Relaxed point defects in AgHgI2 (P-1)

Each is one defect in a periodic cell, named by the atoms that it adds and removes. Nearby atoms may have rearranged, and its site needn't be the most stable one. Unless it was free, the lattice is the bulk crystal's, which may come from another functional.

One Ag vacancy (Ag11Hg12I24, charge -1), relaxed in r2SCAN+rVV10:
47
Lattice="-4.3027 -7.0241 -8.0021 4.5285 7.8229 -8.3431 13.5464 0.2769 0.1346" pbc="T T T"
Hg 4.107 1.702 -12.837
Hg 13.388 1.748 -12.824
Hg 8.79 1.721 -12.714
Hg 2.791 -0.302 -11.8
Hg 7.31 -0.183 -11.725
Hg 11.886 -0.09 -11.727
I 3.352 5.204 -10.811
I 12.331 5.397 -10.753
I 7.854 5.329 -10.742
I 1.178 -2.167 -10.626
I 5.662 -2.033 -10.595
I 10.218 -1.931 -10.571
I 1.231 2.128 -9.568
I 5.761 2.218 -9.518
I 10.274 2.311 -9.483
I -0.979 -5.272 -9.352
I 3.588 -5.132 -9.308
I 8.176 -5.113 -9.297
Ag 7.816 7.082 -8.376
Ag 12.416 7.094 -8.421
Ag 1.263 -0.49 -8.299
Ag 16.997 7.205 -8.34
Ag 5.773 -0.39 -8.238
Ag 10.302 -0.31 -8.211
Ag 3.48 1.383 -8
Ag 8.008 1.46 -7.954
Ag 12.518 1.563 -7.9
Ag 1.282 -5.993 -7.821
Ag 5.881 -5.922 -7.829
I 5.629 6.16 -6.927
I 10.153 6.217 -6.909
I 14.667 6.296 -6.888
I 3.511 -1.236 -6.719
I 8.032 -1.171 -6.695
I 12.546 -1.055 -6.637
I 3.575 3.051 -5.666
I 8.123 3.116 -5.616
I 12.596 3.214 -5.553
I 1.425 -4.34 -5.458
I 5.935 -4.258 -5.465
I 10.485 -4.173 -5.479
Hg 1.946 1.201 -4.495
Hg 6.437 1.292 -4.495
Hg 11.033 1.356 -4.301
Hg 0.475 -0.711 -3.499
Hg 9.524 -0.609 -3.487
Hg 4.934 -0.564 -3.44

One Hg vacancy (Ag12Hg11I24, charge -2), loosely relaxed in r2SCAN+rVV10:
47
Lattice="-4.3027 -7.0241 -8.0021 4.5285 7.8229 -8.3431 13.5464 0.2769 0.1346" pbc="T T T"
Hg 8.834 1.722 -12.67
Hg 4.303 1.733 -12.642
Hg 13.33 1.799 -12.618
Hg 2.839 -0.24 -11.77
Hg 7.357 -0.203 -11.719
Hg 11.887 -0.189 -11.737
I 3.473 5.3 -10.883
I 12.311 5.51 -10.788
I 1.188 -2.131 -10.7
I 5.666 -2.05 -10.653
I 7.915 5.304 -10.684
I 10.187 -1.998 -10.624
I 1.202 2.074 -9.56
I 5.728 2.202 -9.485
I 10.268 2.228 -9.506
I 3.622 -5.146 -9.418
I -0.839 -5.056 -9.25
I 8.164 -4.953 -9.244
Ag 8.013 7.127 -8.517
Ag 12.462 7.122 -8.477
Ag 17.061 7.191 -8.497
Ag 1.223 -0.511 -8.288
Ag 5.787 -0.388 -8.267
Ag 10.282 -0.399 -8.229
Ag -3.141 -6.031 -7.871
Ag 8.015 1.439 -7.941
Ag 12.488 1.497 -7.874
Ag 5.887 -5.882 -7.844
Ag 3.434 1.337 -7.849
Ag 1.421 -5.878 -7.738
I 5.781 6.23 -6.962
I 3.523 -1.387 -6.883
I 10.201 6.32 -6.874
I 14.731 6.384 -6.917
I 8.005 -1.136 -6.646
I 12.536 -1.105 -6.63
I 3.478 3.132 -5.743
I 8.074 3.063 -5.609
I 12.521 3.239 -5.646
I 1.5 -4.274 -5.361
I 5.973 -4.253 -5.419
I 10.464 -4.136 -5.331
Hg 5.869 1.564 -4.774
Hg 11.002 1.283 -4.434
Hg 1.368 0.353 -4.113
Hg 4.646 -0.466 -3.661
Hg 9.997 -0.829 -3.261

One Hg vacancy (Ag12Hg11I24, charge -1, atomic moments summing to 0.7 μB), loosely relaxed in r2SCAN+rVV10:
47
Lattice="-4.3027 -7.0241 -8.0021 4.5285 7.8229 -8.3431 13.5464 0.2769 0.1346" pbc="T T T"
Hg 4.246 1.735 -12.68
Hg 8.784 1.752 -12.715
Hg 13.328 1.841 -12.637
Hg 2.813 -0.224 -11.723
Hg 7.274 -0.134 -11.731
Hg 11.88 -0.109 -11.674
I 3.452 5.241 -10.915
I 7.791 5.368 -10.805
I 12.326 5.407 -10.79
I 1.196 -2.147 -10.667
I 5.657 -2.02 -10.614
I 10.173 -1.944 -10.579
I 1.172 2.115 -9.544
I 5.681 2.247 -9.49
I 10.226 2.265 -9.485
I 3.648 -5.148 -9.357
I 8.208 -5.079 -9.363
I -0.864 -5.211 -9.346
Ag 7.989 6.993 -8.463
Ag 12.516 7.064 -8.494
Ag 17.043 7.099 -8.488
Ag 1.228 -0.509 -8.301
Ag 5.677 -0.386 -8.24
Ag 10.25 -0.322 -8.128
Ag 7.931 1.433 -7.986
Ag -3.152 -6.13 -7.872
Ag 5.939 -5.936 -7.858
Ag 3.398 1.393 -7.922
Ag 12.474 1.496 -7.891
Ag 1.409 -5.989 -7.786
I 5.721 6.148 -6.92
I 10.24 6.24 -6.911
I 14.752 6.328 -6.877
I 3.449 -1.236 -6.689
I 7.952 -1.158 -6.69
I 12.538 -1.104 -6.643
I 3.611 3.028 -5.653
I 8.128 3.098 -5.642
I 12.489 3.207 -5.6
I 1.431 -4.312 -5.474
I 5.955 -4.263 -5.485
I 10.44 -4.124 -5.428
Hg 6.382 1.29 -4.56
Hg 10.807 1.25 -4.479
Hg 1.481 1.542 -4.173
Hg 4.935 -0.627 -3.561
Hg 10.032 -0.955 -3.282

One I vacancy (Ag12Hg12I23, charge +1), loosely relaxed in r2SCAN+rVV10:
47
Lattice="-4.3027 -7.0241 -8.0021 4.5285 7.8229 -8.3431 13.5464 0.2769 0.1346" pbc="T T T"
Hg 4.328 1.549 -12.692
Hg 8.81 1.618 -12.745
Hg 13.299 1.76 -12.62
Hg 2.853 -0.354 -11.695
Hg 7.354 -0.259 -11.669
Hg 11.917 -0.227 -11.624
I 12.192 5.407 -10.82
I 7.742 5.384 -10.739
I 1.177 -2.179 -10.562
I 5.754 -2.15 -10.547
I 10.2 -2.072 -10.531
I 1.242 2.163 -9.591
I 10.152 2.32 -9.551
I 5.675 2.222 -9.536
I 3.622 -5.189 -9.385
I -0.837 -5.196 -9.267
Ag 12.451 7.029 -8.468
Ag 1.227 -0.45 -8.263
Ag 5.685 -0.406 -8.266
Ag 8.048 7.095 -8.342
Ag 10.227 -0.305 -8.238
Ag 12.46 1.54 -8.128
Ag 7.927 1.45 -7.966
Ag 3.439 1.372 -7.925
Ag -3.106 -6.046 -7.776
Ag 5.834 -5.985 -7.843
Ag 1.452 -5.962 -7.728
Ag 17.003 7.358 -7.553
I 5.863 6.058 -6.896
I 14.618 6.149 -6.896
I 10.24 6.182 -6.874
I 3.461 -1.251 -6.703
I 7.962 -1.189 -6.746
I 12.481 -0.954 -6.61
I 3.673 3.199 -5.753
I 12.447 3.25 -5.686
I 8.096 3.143 -5.645
I 5.948 -4.351 -5.518
I 1.407 -4.338 -5.39
I 10.429 -4.146 -5.302
Hg 1.391 1.867 -4.908
Hg 10.86 1.25 -4.629
Hg 6.263 1.418 -4.623
Hg 4.985 -0.61 -3.595
Hg 9.221 -0.514 -3.634
Hg 1.548 -0.288 -3.417
I 12.507 1.239 -1.484

One I vacancy (Ag12Hg12I23, charge -1), relaxed in r2SCAN+rVV10:
47
Lattice="-4.3027 -7.0241 -8.0021 4.5285 7.8229 -8.3431 13.5464 0.2769 0.1346" pbc="T T T"
Hg 4.348 1.573 -12.709
Hg 8.901 1.694 -12.688
Hg 13.402 1.813 -12.619
Hg 2.868 -0.371 -11.802
Hg 11.935 -0.173 -11.774
Hg 7.434 -0.247 -11.749
I 12.328 5.557 -10.799
I 1.146 -2.153 -10.679
I 5.725 -2.064 -10.665
I 8.003 5.291 -10.684
I 10.239 -1.957 -10.612
I 1.306 2.102 -9.624
I 5.731 2.203 -9.527
I 10.304 2.287 -9.491
I 3.602 -5.075 -9.375
I -0.839 -5.048 -9.251
I 8.186 -4.922 -9.271
Ag 8.029 7.143 -8.515
Ag 17.074 7.3 -8.491
Ag 12.47 7.187 -8.428
Ag 1.264 -0.501 -8.303
Ag 5.816 -0.401 -8.279
Ag 10.338 -0.338 -8.245
Ag 12.571 1.555 -7.953
Ag 8.035 1.466 -7.949
Ag -3.112 -5.92 -7.803
Ag 5.88 -5.813 -7.837
Ag 3.496 1.316 -7.843
Ag 1.405 -5.846 -7.716
I 14.82 6.323 -7.102
I 5.752 6.259 -7.011
I 3.547 -1.418 -6.908
I 10.247 6.306 -6.892
I 8.053 -1.164 -6.716
I 12.562 -1.027 -6.604
I 3.454 3.175 -5.777
I 12.639 3.274 -5.66
I 8.026 3.103 -5.621
I 6.027 -4.259 -5.426
I 1.453 -4.277 -5.304
I 10.56 -4.071 -5.203
Hg 5.805 1.626 -4.807
Hg 11.055 1.423 -4.477
Hg 1.485 0.427 -4.182
Hg 4.637 -0.453 -3.713
Hg 9.449 -0.396 -3.526
Hg -0.232 -1.928 -2.768

One interstitial Ag atom (Ag13Hg12I24, charge +1), relaxed in r2SCAN+rVV10:
49
Lattice="-4.3027 -7.0241 -8.0021 4.5285 7.8229 -8.3431 13.5464 0.2769 0.1346" pbc="T T T"
Hg 4.237 1.67 -12.692
Hg 8.786 1.694 -12.741
Hg 13.312 1.805 -12.657
Hg 2.82 -0.269 -11.68
Hg 7.381 -0.215 -11.652
Hg 11.9 -0.158 -11.682
I 7.763 5.29 -10.855
I 3.311 5.216 -10.831
I 12.325 5.412 -10.789
I 1.162 -2.155 -10.633
I 5.681 -2.039 -10.568
I 10.198 -1.953 -10.535
I 1.233 2.148 -9.551
I 5.758 2.254 -9.475
I 10.336 2.267 -9.51
I -0.943 -5.268 -9.398
I 3.605 -5.132 -9.362
I 8.11 -5.045 -9.287
Ag 7.891 7.043 -8.454
Ag 12.489 7.092 -8.478
Ag 16.955 7.169 -8.368
Ag 1.281 -0.5 -8.301
Ag 8.627 4.255 -8.258
Ag 5.747 -0.395 -8.234
Ag 10.313 -0.339 -8.179
Ag 3.467 1.378 -7.982
Ag 1.343 -5.975 -7.878
Ag 7.995 1.439 -7.941
Ag -3.226 -6.068 -7.833
Ag 5.849 -5.901 -7.782
Ag 12.565 1.541 -7.85
I 5.667 6.111 -6.951
I 10.215 6.255 -6.885
I 14.682 6.299 -6.868
I 3.505 -1.257 -6.715
I 8.025 -1.128 -6.679
I 12.56 -1.089 -6.647
I 3.59 3.032 -5.636
I 12.609 3.247 -5.554
I 1.418 -4.378 -5.508
I 8.106 3.149 -5.544
I 5.935 -4.257 -5.439
I 10.445 -4.14 -5.376
Hg 1.904 1.165 -4.582
Hg 6.329 1.29 -4.565
Hg 10.994 1.362 -4.441
Hg 0.383 -0.716 -3.61
Hg 5.026 -0.709 -3.531
Hg 9.498 -0.546 -3.485

One interstitial Ag atom (Ag13Hg12I24, charge -1), loosely relaxed in r2SCAN+rVV10:
49
Lattice="-4.3027 -7.0241 -8.0021 4.5285 7.8229 -8.3431 13.5464 0.2769 0.1346" pbc="T T T"
Hg 4.26 1.628 -12.728
Hg 8.763 1.751 -12.682
Hg 13.264 1.868 -12.526
Hg 7.323 -0.243 -11.811
Hg 2.777 -0.263 -11.716
Hg 11.866 -0.186 -11.734
I 7.636 5.368 -10.859
I 5.641 -2.121 -10.77
I 3.29 5.417 -10.773
I 10.198 -2.1 -10.741
I 1.188 -2.178 -10.602
I 12.108 5.111 -10.274
I 1.111 2.032 -9.571
I 5.574 2.223 -9.578
I -0.824 -5.267 -9.466
I 10.038 2.116 -9.524
I 3.724 -5.035 -9.266
I 8.423 -4.777 -8.826
Ag 8.082 6.952 -8.563
Ag 5.377 -0.438 -8.487
Ag 12.588 7.176 -8.462
Ag 10.098 -0.515 -8.397
Ag 17.196 7.344 -8.338
Ag 1.101 -0.494 -8.24
Ag 7.744 1.29 -8.012
Ag 3.306 1.431 -7.917
Ag 1.419 -5.938 -7.849
Ag 12.23 1.489 -7.769
Ag 5.991 -5.755 -7.734
Ag -2.808 -6.043 -7.593
I 7.71 -1.417 -7.1
I 5.814 6.141 -6.892
I 10.218 6.342 -6.856
I 14.876 6.509 -6.859
I 3.366 -1.214 -6.66
I 12.333 -1.18 -6.735
I 12.781 3.496 -5.968
Ag 9.771 0.726 -5.828
I 7.992 3.043 -5.735
I 3.723 2.99 -5.604
I 1.329 -4.281 -5.496
I 5.894 -4.149 -5.304
I 10.425 -4.058 -5.18
Hg 1.505 1.549 -4.856
Hg 6.967 0.808 -4.319
Hg 9.309 -1.003 -3.73
Hg 0.178 -0.404 -3.703
Hg 11.179 1.664 -3.614
Hg 5.213 -0.909 -3.369

One interstitial Hg atom (Ag12Hg13I24, charge +2), loosely relaxed in r2SCAN+rVV10:
49
Lattice="-4.3027 -7.0241 -8.0021 4.5285 7.8229 -8.3431 13.5464 0.2769 0.1346" pbc="T T T"
Hg 8.797 1.745 -12.735
Hg 13.306 1.814 -12.708
Hg 4.159 1.77 -12.639
Hg 2.762 -0.199 -11.657
Hg 11.936 -0.179 -11.746
Hg 7.379 -0.108 -11.582
I 3.36 5.147 -10.786
I 7.86 5.206 -10.76
I 1.125 -2.139 -10.666
I 5.671 -2.009 -10.68
I 12.278 5.336 -10.717
I 10.184 -1.898 -10.56
I -1.008 -5.193 -9.451
I 3.679 -5.067 -9.47
I 1.187 2.162 -9.501
I 5.736 2.221 -9.504
I 10.235 2.272 -9.439
I 8.115 -5.002 -9.302
Ag 7.861 7.074 -8.597
Ag 12.459 7.222 -8.559
Ag 16.944 7.188 -8.381
Ag 1.332 -0.569 -8.313
Ag 5.697 -0.474 -8.27
Ag 10.293 -0.418 -8.152
Ag 1.347 -5.637 -8.054
Ag 3.46 1.366 -7.995
Ag 7.861 1.345 -7.92
Ag 12.601 1.386 -7.924
Ag -3.224 -6.04 -7.818
Ag 5.863 -5.864 -7.789
Hg 10.438 3.788 -7.059
I 5.669 6.184 -6.977
I 14.614 6.338 -6.913
I 10.146 6.576 -6.879
I 3.515 -1.301 -6.708
I 8.014 -1.164 -6.659
I 12.558 -1.085 -6.6
I 3.563 2.997 -5.645
I 7.883 3.23 -5.641
I 1.417 -4.38 -5.524
I 5.949 -4.234 -5.453
I 10.422 -4.09 -5.372
I 12.696 3.144 -5.43
Hg 2.074 1.012 -4.529
Hg 6.462 1.122 -4.506
Hg 11.157 1.164 -4.162
Hg 0.564 -0.883 -3.553
Hg 5.036 -0.835 -3.549
Hg 9.551 -0.757 -3.442

One interstitial Hg atom (Ag12Hg13I24, charge +1, atomic moments summing to 0.7 μB), relaxed in r2SCAN+rVV10:
49
Lattice="-4.3027 -7.0241 -8.0021 4.5285 7.8229 -8.3431 13.5464 0.2769 0.1346" pbc="T T T"
I 5.826 -0.345 -14.861
Hg 8.774 1.782 -12.751
Hg 13.295 1.82 -12.697
Hg 4.192 1.856 -12.627
Hg 11.893 -0.161 -11.759
Hg 2.799 -0.144 -11.707
Hg 7.348 -0.1 -11.659
I 3.306 5.152 -10.752
I 1.165 -2.088 -10.719
I 5.682 -2.018 -10.722
I 12.277 5.392 -10.681
I 10.199 -1.929 -10.581
I 7.844 5.123 -10.644
I 10.246 2.126 -9.65
I 1.167 2.168 -9.491
I 5.738 2.199 -9.485
I -1.002 -5.151 -9.395
I 3.673 -5.048 -9.448
I 8.115 -5.051 -9.297
Ag 7.869 7.091 -8.586
Ag 12.437 7.248 -8.497
Ag 1.251 -0.519 -8.333
Ag 5.744 -0.472 -8.297
Ag 16.952 7.18 -8.336
Ag 10.27 -0.415 -8.172
Ag 1.361 -5.596 -7.967
Ag 3.458 1.333 -8.016
Ag 7.97 1.364 -7.971
Ag 12.485 1.506 -7.877
Ag -3.228 -6.046 -7.804
Ag 5.857 -5.851 -7.774
Hg 10.567 3.765 -7.103
I 5.692 6.164 -6.938
I 14.618 6.346 -6.882
I 3.496 -1.321 -6.804
I 7.988 -1.204 -6.698
I 12.537 -1.093 -6.653
I 3.591 2.943 -5.64
I 8.002 2.999 -5.581
I 1.4 -4.229 -5.474
I 5.932 -4.19 -5.451
I 10.409 -4.081 -5.36
I 12.949 2.997 -5.34
Hg 2.107 0.94 -4.486
Hg 6.249 1.163 -4.492
Hg 11.15 1.151 -4.319
Hg 0.618 -0.972 -3.5
Hg 4.944 -0.863 -3.496
Hg 9.47 -0.669 -3.501

One interstitial I atom (Ag12Hg12I25, charge +1), relaxed in r2SCAN+rVV10:
49
Lattice="-4.3027 -7.0241 -8.0021 4.5285 7.8229 -8.3431 13.5464 0.2769 0.1346" pbc="T T T"
I 5.834 -0.18 -14.823
Hg 8.797 1.706 -12.677
Hg 13.329 1.721 -12.662
Hg 4.217 1.85 -12.484
Hg 11.925 -0.311 -11.822
Hg 2.808 -0.19 -11.667
Hg 7.371 -0.193 -11.629
I 1.169 -2.188 -10.782
I 5.648 -2.087 -10.761
I 3.329 5.204 -10.722
I 7.689 5.329 -10.717
I 12.372 5.569 -10.703
I 10.138 -2.004 -10.611
I 10.32 1.718 -9.465
I 1.153 2.048 -9.503
I -1.041 -5.022 -9.382
I 3.715 -4.925 -9.351
I 5.823 2.14 -9.431
I 8.106 -5.022 -9.296
Ag 7.832 7.253 -8.6
Ag 12.512 7.388 -8.492
Ag 1.349 -0.701 -8.377
Ag 5.719 -0.595 -8.333
Ag 16.972 7.225 -8.299
I 10.24 4.273 -8.116
Ag 1.334 -5.407 -7.989
Ag 10.295 -0.897 -7.995
Ag 3.476 1.262 -8.032
Ag -3.273 -5.935 -7.753
Ag 7.945 1.142 -7.823
Ag 5.919 -5.745 -7.667
Ag 12.643 1.261 -7.72
I 5.754 6.201 -6.946
I 14.625 6.372 -6.886
I -0.884 -1.591 -6.737
I 3.527 -1.341 -6.716
I 7.909 -1.405 -6.644
I 3.566 2.993 -5.731
I 8.048 2.937 -5.598
I 12.8 3.131 -5.548
I 1.497 -4.306 -5.366
I 5.977 -4.233 -5.251
I 10.444 -4.124 -5.232
Hg 1.895 1.142 -4.584
Hg 11.068 1.32 -4.509
Hg 6.319 1.24 -4.42
Hg 9.556 -0.57 -3.58
Hg 0.512 -0.805 -3.517
Hg 4.854 -0.672 -3.462

Ag in place of one Hg atom (Ag13Hg11I24, charge +1), loosely relaxed in r2SCAN+rVV10:
48
Lattice="-4.3027 -7.0241 -8.0021 4.5285 7.8229 -8.3431 13.5464 0.2769 0.1346" pbc="T T T"
Hg 8.778 1.681 -12.791
Hg 4.302 1.642 -12.686
Hg 13.366 1.848 -12.593
Hg 7.25 -0.161 -11.774
Hg 2.869 -0.305 -11.718
Hg 11.959 -0.14 -11.673
I 3.23 5.308 -10.989
I 12.156 5.327 -10.855
I 1.218 -2.219 -10.707
I 5.701 -2.083 -10.65
I 10.11 -1.81 -10.493
I 1.229 2.122 -9.594
I 5.669 2.335 -9.507
I 10.236 2.274 -9.537
I 3.725 -5.231 -9.409
I 8.212 -5.051 -9.364
I -0.915 -5.089 -9.169
Ag 12.542 6.937 -8.554
Ag 7.995 7.042 -8.473
Ag 1.263 -0.539 -8.365
Ag 5.734 -0.344 -8.382
Ag 17.021 6.748 -8.342
Ag 10.262 -0.195 -7.99
Ag 3.433 1.327 -7.984
Ag 7.926 1.488 -8.049
Ag 12.539 1.522 -7.981
Ag 5.969 -6.111 -7.861
Ag 1.524 -6.046 -7.824
Ag -3.269 -6.242 -7.717
I 10.226 6.154 -7.029
I 5.768 6.026 -6.921
I 3.534 -1.317 -6.827
I 7.927 -1.181 -6.765
I 14.691 6.21 -6.844
I 12.575 -1.103 -6.671
I 8.294 3.121 -5.71
I 5.97 -4.36 -5.559
I 3.53 2.902 -5.625
I 1.427 -4.38 -5.532
I 12.754 2.998 -5.47
I 10.456 -4.133 -5.406
Hg 10.906 1.12 -4.587
Hg 6.607 1.344 -4.575
Hg 4.867 -0.436 -3.812
Hg 1.668 2.121 -3.689
Hg 9.493 -0.804 -3.533
I 2.841 -1.977 -2.718
Ag 0.537 -0.349 -2.512

Ag in place of one Hg atom (Ag13Hg11I24, charge -1), relaxed in r2SCAN+rVV10:
48
Lattice="-4.3027 -7.0241 -8.0021 4.5285 7.8229 -8.3431 13.5464 0.2769 0.1346" pbc="T T T"
Hg 4.246 1.733 -12.657
Hg 8.856 1.731 -12.67
Hg 13.337 1.798 -12.636
Hg 2.817 -0.252 -11.746
Hg 7.35 -0.165 -11.709
Hg 11.898 -0.159 -11.689
I 3.21 5.152 -10.791
I 1.17 -2.148 -10.688
I 5.674 -2.029 -10.661
I 7.958 5.282 -10.687
I 12.31 5.467 -10.743
I 10.189 -1.973 -10.6
I 1.217 2.056 -9.541
I 5.721 2.221 -9.491
I 10.265 2.29 -9.485
I 3.625 -5.115 -9.359
I -0.865 -5.156 -9.338
I 8.138 -4.99 -9.307
Ag 17.019 7.197 -8.495
Ag 7.978 7.095 -8.432
Ag 12.48 7.128 -8.419
Ag 1.239 -0.539 -8.271
Ag 5.805 -0.397 -8.281
Ag 10.278 -0.35 -8.235
Ag -3.168 -6.049 -7.904
Ag 3.466 1.32 -7.875
Ag 8.007 1.463 -7.947
Ag 12.495 1.504 -7.902
Ag 1.389 -5.913 -7.794
Ag 5.887 -5.885 -7.813
I 5.696 6.19 -6.976
I 3.546 -1.399 -6.874
I 10.212 6.312 -6.863
I 14.738 6.358 -6.873
I 8.02 -1.15 -6.682
I 12.51 -1.106 -6.652
I 3.524 3.069 -5.688
I 8.089 3.107 -5.615
I 12.555 3.249 -5.631
I 1.441 -4.272 -5.414
I 5.99 -4.245 -5.428
I 10.438 -4.137 -5.387
Hg 6.031 1.508 -4.743
Hg 1.595 0.843 -4.457
Hg 11.073 1.302 -4.426
Hg 4.866 -0.565 -3.652
Ag 0.943 -1.576 -3.513
Hg 9.658 -0.637 -3.411

Ag in place of one I atom (Ag13Hg12I23, charge +2), relaxed in r2SCAN+rVV10:
48
Lattice="-4.3027 -7.0241 -8.0021 4.5285 7.8229 -8.3431 13.5464 0.2769 0.1346" pbc="T T T"
Hg 3.678 1.939 -13.01
Hg 8.755 1.594 -12.831
Hg 13.036 1.609 -12.745
Hg 7.066 -0.158 -11.923
Hg 3.104 -0.31 -11.785
I 1.335 -2.282 -10.876
I 3.159 5.177 -10.948
I 7.642 5.306 -10.786
I 12.226 5.354 -10.757
I 5.549 -2.032 -10.637
Hg 12.384 0.149 -10.624
I 5.53 2.239 -9.782
I 10.038 2.407 -9.575
I 1.213 2.26 -9.548
I -1.029 -5.284 -9.417
I 3.537 -5.339 -9.394
I 7.916 -5.094 -9.389
Ag 1.425 -0.371 -8.581
Ag 16.816 7.083 -8.474
Ag 5.736 -0.262 -8.36
Ag 7.697 6.959 -8.43
Ag 12.334 6.911 -8.344
Ag 1.911 -3.246 -8.205
Ag 7.627 1.906 -8.07
Ag -3.38 -6.114 -8.021
Ag 3.488 1.543 -7.967
Ag 12.382 2.013 -8.01
I 12.225 -1.118 -7.936
Ag 1.191 -6.094 -7.786
Ag 5.744 -6.049 -7.772
Ag 9.949 0.462 -7.498
I 5.432 6.186 -6.871
I 9.987 6.16 -6.926
I 3.468 -1.209 -6.79
I 7.854 -1.179 -6.8
I 14.617 6.222 -6.825
I 1.197 -4.195 -5.563
I 3.49 3.013 -5.581
I 8.042 3.032 -5.577
I 10.184 -4.204 -5.498
I 12.549 3.173 -5.484
I 5.973 -4.377 -5.43
Hg 1.827 1.117 -4.578
Hg 6.345 1.11 -4.608
Hg 10.873 1.231 -4.527
Hg 0.399 -0.815 -3.578
Hg 9.432 -0.745 -3.598
Hg 4.886 -0.74 -3.493

Ag in place of one I atom (Ag13Hg12I23, charge -2), loosely relaxed in r2SCAN+rVV10:
48
Lattice="-4.3027 -7.0241 -8.0021 4.5285 7.8229 -8.3431 13.5464 0.2769 0.1346" pbc="T T T"
Hg 4.38 1.629 -12.796
Hg 8.86 1.667 -12.736
Hg 13.318 1.966 -12.582
Hg 2.901 -0.322 -11.892
Hg 7.432 -0.308 -11.791
Hg 11.883 -0.087 -11.798
I 7.897 5.393 -10.773
I 12.025 5.499 -10.835
I 1.193 -2.054 -10.696
I 5.689 -2.069 -10.652
Ag 2.928 4.364 -10.692
I 10.26 -1.959 -10.647
I 5.649 2.32 -9.607
I 10.245 2.242 -9.54
I 14.767 2.589 -9.415
I -0.779 -5.069 -9.344
I 3.684 -5.088 -9.34
I 8.374 -4.945 -9.118
Ag 17.027 6.915 -8.914
Ag 12.528 7.038 -8.505
Ag 7.97 7.127 -8.531
Ag 1.268 -0.31 -8.365
Ag 5.751 -0.34 -8.36
Ag 10.204 -0.362 -8.265
Ag 7.969 1.51 -7.981
Ag 6.022 -5.971 -7.922
Ag 3.489 1.475 -7.879
Ag 1.459 -5.946 -7.842
Ag 12.319 1.569 -7.676
Ag -2.913 -5.713 -7.611
I 5.566 6.398 -7.106
I -0.949 -1.434 -7.042
I 10.187 6.303 -6.933
I 3.496 -1.209 -6.845
I 14.77 6.394 -6.796
I 7.95 -1.091 -6.717
I 3.503 3.137 -5.656
I 7.987 3.231 -5.729
I 12.57 3.367 -5.632
I 1.524 -4.295 -5.462
I 5.931 -4.246 -5.507
I 10.573 -3.879 -5.047
Hg 5.942 1.609 -4.742
Hg 10.792 0.976 -4.427
Hg 1.369 0.822 -4.297
Hg 5.175 -0.59 -3.53
Hg 0.116 -1.587 -3.4
Hg 10.287 -0.881 -2.291

Ag in place of one I atom (Ag13Hg12I23, charge -1, atomic moments summing to 0.7 μB), loosely relaxed in r2SCAN+rVV10:
48
Lattice="-4.3027 -7.0241 -8.0021 4.5285 7.8229 -8.3431 13.5464 0.2769 0.1346" pbc="T T T"
Hg 4.37 1.604 -12.795
Hg 8.87 1.696 -12.76
Hg 13.305 1.959 -12.602
Hg 2.866 -0.324 -11.886
Hg 7.431 -0.251 -11.783
Hg 11.889 -0.065 -11.745
I 12.188 5.508 -10.853
Ag 2.836 4.419 -10.796
I 1.134 -2.04 -10.69
I 7.926 5.338 -10.712
I 5.719 -2.027 -10.641
I 10.239 -1.913 -10.617
I 1.256 2.276 -9.556
I 5.618 2.323 -9.572
I 10.231 2.299 -9.544
I 3.668 -5.081 -9.352
I -0.794 -5.116 -9.349
I 8.343 -4.975 -9.14
Ag 16.898 6.882 -8.954
Ag 7.96 7.105 -8.46
Ag 12.54 7.069 -8.53
Ag 1.246 -0.406 -8.294
Ag 5.765 -0.336 -8.321
Ag 10.22 -0.286 -8.258
Ag 7.951 1.535 -8.006
Ag 5.99 -5.971 -7.931
Ag 3.473 1.407 -7.868
Ag 1.451 -5.932 -7.811
Ag 12.406 1.653 -7.824
Ag -2.936 -5.774 -7.648
I 5.517 6.353 -7.103
I 10.231 6.292 -6.94
I 14.831 6.311 -6.941
I 3.522 -1.294 -6.84
I 7.987 -1.05 -6.688
I 12.526 -1.004 -6.721
I 7.969 3.244 -5.724
I 12.574 3.304 -5.591
I 5.972 -4.257 -5.531
I 3.441 2.91 -5.527
I 1.457 -4.256 -5.43
I 10.55 -3.913 -5.1
Hg 6.181 1.454 -4.653
Hg 10.73 1.338 -4.423
Hg 1.494 0.672 -4.347
Hg 5.088 -0.639 -3.527
Hg 0.182 -1.535 -3.224
Hg 10.272 -0.722 -2.655

Hg in place of one Ag atom (Ag11Hg13I24, charge +1), relaxed in r2SCAN+rVV10:
48
Lattice="-4.3027 -7.0241 -8.0021 4.5285 7.8229 -8.3431 13.5464 0.2769 0.1346" pbc="T T T"
Hg 4.387 1.594 -12.614
Hg 8.801 1.72 -12.631
Hg 13.266 1.865 -12.471
Hg 2.892 -0.313 -11.653
Hg 7.38 -0.234 -11.652
Hg 11.856 -0.128 -11.573
I 3.309 5.229 -10.872
I 7.827 5.329 -10.831
I 1.145 -2.147 -10.657
I 12.366 5.415 -10.749
I 5.7 -2.099 -10.585
I 10.182 -1.995 -10.543
I 1.239 2.167 -9.538
I 5.748 2.253 -9.5
I 10.258 2.35 -9.457
I -0.901 -5.193 -9.328
I 3.594 -5.155 -9.324
I 8.09 -5.02 -9.227
Ag 8.041 6.927 -8.517
Ag 12.456 7.039 -8.401
Ag 16.863 7.109 -8.408
Ag 1.254 -0.479 -8.312
Ag 5.778 -0.392 -8.27
Ag 10.276 -0.286 -8.222
Ag 3.49 1.362 -7.997
Ag 7.997 1.473 -7.953
Ag 12.51 1.559 -7.918
Hg -3.18 -5.985 -7.84
Ag 1.379 -6.015 -7.765
Ag 5.782 -5.915 -7.694
I 5.67 6.214 -6.994
I 10.191 6.213 -6.863
I 3.505 -1.286 -6.784
I 14.695 6.306 -6.8
I 8.02 -1.159 -6.703
I 12.526 -1.087 -6.687
I 3.59 3.041 -5.662
I 8.055 3.177 -5.635
I 12.612 3.23 -5.585
I 1.419 -4.343 -5.451
I 5.936 -4.241 -5.39
I 10.445 -4.147 -5.322
Hg 1.875 1.161 -4.689
Hg 6.415 1.282 -4.573
Hg 10.883 1.4 -4.557
Hg 0.442 -0.794 -3.722
Hg 5.007 -0.692 -3.618
Hg 9.445 -0.509 -3.513
